Relaxed structures from a DFT study of the etch step HF(g) → F (on 1 Ti) + H (on 1 Si) (HF breaking its H-F bond) on bare C54-TiSi2(001)

They can include metastable forms and reference structures, such as a clean host or a free molecule. Learned potentials proposed many of the starting structures, and made any amorphous part.

A slab (FHSi64Ti32), relaxed in r2SCAN+rVV10 with the first 48 atoms held:
98
Lattice="12.5473 0 0 -1.763 12.492 0 0 0 22.5" pbc="T T F"
Si 4.962 0.254 6
Ti 2.242 0.781 6
Si 12.07 1.307 6
Si 9.447 1.816 6
Ti 6.727 2.342 6
Si 4.008 2.869 6
Si 1.384 3.377 6
Ti 11.212 3.904 6
Si 8.493 4.43 6
Si 5.869 4.939 6
Ti 3.15 5.465 6
Si 0.43 5.992 6
Si 10.354 6.5 6
Ti 7.634 7.027 6
Si 4.915 7.553 6
Si 2.292 8.062 6
Ti -0.428 8.588 6
Si 9.4 9.115 6
Si 6.776 9.623 6
Ti 4.057 10.15 6
Si 1.338 10.676 6
Si -1.286 11.184 6
Ti 8.542 11.711 6
Si 5.822 12.238 6
Ti 0 0 8.127
Si 9.828 0.527 8.127
Si 7.204 1.035 8.127
Ti 4.485 1.562 8.127
Si 1.765 2.088 8.127
Si 11.689 2.596 8.127
Ti 8.97 3.123 8.127
Si 6.25 3.65 8.127
Si 3.627 4.158 8.127
Ti 0.907 4.684 8.127
Si 10.735 5.211 8.127
Si 8.112 5.719 8.127
Ti 5.392 6.246 8.127
Si 2.673 6.773 8.127
Si 0.049 7.281 8.127
Ti 9.877 7.808 8.127
Si 7.158 8.334 8.127
Si 4.534 8.842 8.127
Ti 1.815 9.369 8.127
Si -0.905 9.896 8.127
Si 9.019 10.404 8.127
Ti 6.299 10.931 8.127
Si 3.58 11.457 8.127
Si 0.956 11.965 8.127
Si 3.571 0.491 10.249
Ti 10.756 1.564 10.239
Ti 7.178 4.685 10.244
Ti 3.604 7.809 10.245
Ti 6.274 0 10.346
Si 0.943 0.991 10.327
Si 8.025 2.144 10.287
Si 5.387 2.634 10.258
Ti 2.698 3.123 10.347
Si 0.004 3.597 10.27
Si 9.92 4.107 10.285
Si 4.444 5.265 10.289
Si 1.81 5.753 10.259
Si 8.969 6.736 10.258
Si 6.341 7.229 10.289
Si 0.867 8.387 10.281
Si 10.783 8.877 10.266
Ti 8.088 9.366 10.342
Si 5.394 9.856 10.26
Si 2.759 10.351 10.29
Ti 0.022 10.932 10.258
Si 9.833 11.509 10.294
Si 7.206 11.991 10.259
Ti -0.881 6.243 10.351
Si 11.117 0.362 12.442
Ti 8.395 0.807 12.379
Si 5.766 1.538 12.394
Si 3.264 1.61 12.355
Si 10.25 2.756 12.437
Ti 4.869 3.962 12.383
Si -0.326 4.729 12.385
Si 2.2 4.668 12.387
Ti 9.518 5.42 12.386
Ti 1.271 7.074 12.383
Si 8.609 7.841 12.39
Si 11.121 7.762 12.397
Ti 5.925 8.531 12.39
Si 0.499 9.7 12.443
Ti 10.248 10.198 12.391
Si 7.548 10.874 12.391
Si 5.042 10.96 12.39
Ti 2.379 11.68 12.386
Ti 0.502 2.286 12.469
Si 7.622 3.503 12.462
Si 6.786 5.863 12.466
Si 4.01 6.634 12.468
Si 3.175 8.992 12.467
Si -0.343 12.049 12.514
H 0.935 0.965 14.505
F 0.764 1.896 14.638
